Relaxed surfaces of ZrY4N5 (C2/m)

Miller indices refer to the conventional cell with roughly a = 11.3 Å, b = 3.4 Å, c = 8.3 Å, beta = 119.5°. A slab's termination, or an adsorbate's site, needn't be the most stable one. Unless it was free, the lattice is the bulk crystal's, which may come from another functional.

A (31-2) slab (25 N, 20 Y and 5 Zr atoms), relaxed in r2SCAN:
50
Lattice="7.6191 0 0 -0.0061 7.6194 0 0 0 25.1093" pbc="T T F"
N 2.162 0.729 7.781
Y 4.62 1.518 7.775
Y 1.509 3.005 7.762
N 3.81 3.805 7.753
Y 6.099 4.605 7.786
N 0.71 5.457 7.79
Y 3.006 6.099 7.755
N 5.459 6.896 7.797
N 6.885 2.194 7.898
Zr 7.611 7.615 7.961
N 7.606 0.053 10.058
N 4.659 1.538 10.103
N 1.44 3.023 10.093
Y 3.817 3.799 10.138
N 3.054 6.09 10.09
Y 2.31 0.761 10.16
Zr 6.845 2.318 10.165
N 6.119 4.48 10.166
Y 0.761 5.308 10.168
Y 5.325 6.832 10.184
N 6.844 2.343 12.47
Y 1.523 3.035 12.547
N 3.907 3.817 12.55
N 2.294 0.746 12.555
Y 4.594 1.504 12.557
Zr 6.1 4.556 12.555
N 0.674 5.295 12.559
Y 3.058 6.077 12.562
N 5.356 6.768 12.639
Y 7.606 7.607 12.552
Y 2.277 0.731 14.949
Y 6.876 2.28 14.925
Y 3.82 3.803 14.942
N 6.081 4.631 14.943
Zr 5.355 6.794 14.944
N 1.527 3.021 15.019
Y 0.764 5.313 14.972
N 3.141 6.089 15.016
N 7.542 7.573 15.006
N 4.6 1.439 15.052
Zr 4.589 1.496 17.148
N 5.315 6.917 17.211
N 2.425 0.763 17.329
N 6.741 2.216 17.312
N 3.871 3.654 17.319
Y 6.101 4.507 17.323
Y 3.072 6.106 17.347
Y 7.58 7.594 17.335
Y 1.575 3.012 17.355
N 0.771 5.306 17.357

A (101) slab (25 N, 20 Y and 5 Zr atoms), relaxed in r2SCAN:
50
Lattice="3.402 0 0 0 17.0729 0 0 0 25.1329" pbc="T T F"
Y 1.701 1.698 7.776
N 0 3.423 7.786
Y 1.701 5.131 7.778
Y 1.701 8.567 7.801
N 0 10.377 7.815
N 0 13.489 7.828
Y 1.701 15.341 7.786
N 0 17.03 7.78
N 0 6.877 7.886
Zr 1.701 11.949 7.972
N 1.701 5.239 10.096
Zr 0 6.828 10.138
N 1.701 8.435 10.106
N 1.701 11.937 10.059
N 1.701 15.356 10.124
Y 0 0.012 10.169
N 1.701 1.728 10.194
Y 0 3.422 10.155
Y 0 10.202 10.196
Y 0 13.687 10.214
Y 1.701 5.101 12.528
N 0 6.81 12.451
Y 1.701 8.524 12.539
N 0 0.128 12.577
Zr 1.701 1.714 12.566
N 0 3.299 12.556
N 0 10.25 12.566
Y 1.701 11.976 12.594
Y 1.701 15.399 12.605
N 0 13.69 12.682
N 1.701 1.699 14.939
Y 0 6.813 14.919
Y 0 10.298 14.937
Y 0 0.005 14.978
Y 0 3.415 14.963
N 1.701 5.144 15.009
N 1.701 12.065 15.027
Zr 0 13.672 14.995
N 1.701 15.261 15.037
N 1.701 8.563 15.074
Zr 1.701 8.551 17.161
N 0 13.623 17.247
N 0 0.004 17.347
Y 1.701 5.159 17.346
N 0 7.011 17.305
N 0 10.123 17.318
Y 1.701 11.933 17.332
Y 1.701 1.729 17.357
N 0 3.47 17.353
Y 1.701 15.37 17.355

A (201) slab (40 N, 32 Y and 8 Zr atoms), relaxed in r2SCAN with the first 30 atoms held:
80
Lattice="6.8041 0 0 1.701 12.1934 0 0 0 28.7909" pbc="T T F"
N 3.402 9.201 12.017
N 6.804 9.201 12.017
Y 1.701 7.422 12.387
Y 5.103 7.422 12.387
N 3.402 5.773 12.81
N 6.804 5.773 12.81
Y 1.701 4.072 13.061
Y 5.103 4.072 13.061
N 3.402 2.39 13.391
N 6.804 2.39 13.391
Y 1.701 0.707 13.721
Y 5.103 0.707 13.721
N 1.701 11.199 13.972
N 5.103 11.199 13.972
Y 3.402 9.551 14.395
Y 6.804 9.551 14.395
N 1.701 7.771 14.765
N 5.103 7.771 14.765
Zr 3.402 6.215 15.077
Zr 6.804 6.215 15.077
N 1.701 4.658 15.39
N 5.103 4.658 15.39
Y 3.402 2.879 15.759
Y 6.804 2.879 15.759
N 1.701 1.23 16.183
N 5.103 1.23 16.183
Y 1.701 11.722 16.434
Y 5.103 11.722 16.434
N 3.402 10.04 16.764
N 6.804 10.04 16.764
Y 1.7 5.926 7.601
N 3.25 4.439 8.124
N 6.957 4.438 8.121
Zr 5.099 3.149 8.502
Zr 1.701 2.977 8.612
N 3.436 1.503 8.74
N 6.775 1.497 8.748
Y 3.398 11.938 9.078
Y 6.807 11.992 9.05
N 5.099 10.34 9.516
N 1.704 10.374 9.54
N 1.701 6.891 9.724
Y 3.429 8.67 9.69
Y 6.777 8.682 9.685
N 5.102 7.035 10.116
Y 3.439 5.324 10.307
Y 6.767 5.325 10.305
N 5.103 3.571 10.536
N 1.699 3.515 10.643
Y 3.411 1.862 11.094
Y 6.794 1.862 11.093
N 1.709 0.125 11.366
N 5.094 0.128 11.361
Zr 1.698 10.738 11.718
Zr 5.105 10.765 11.727
Y 5.1 8.342 17.077
Y 1.703 8.353 17.076
N 3.406 6.652 17.376
N 6.8 6.656 17.382
Y 1.704 5.001 17.755
Y 5.1 5.003 17.753
N 6.806 3.287 18.106
N 3.401 3.194 18.201
Zr 1.754 1.638 18.486
Zr 5.052 1.641 18.484
N 3.404 0.078 18.673
N 6.805 0.102 18.912
Y 3.423 10.452 19.108
Y 6.78 10.468 19.101
N 1.695 8.825 19.38
N 5.11 8.851 19.396
Y 3.398 7.123 19.78
Y 6.81 7.185 19.753
N 1.726 5.505 20.049
N 5.076 5.502 20.054
Y 6.804 3.931 20.365
Y 3.404 3.694 20.475
N 1.558 2.226 20.557
N 5.247 2.226 20.556
Y 6.805 0.821 21.083
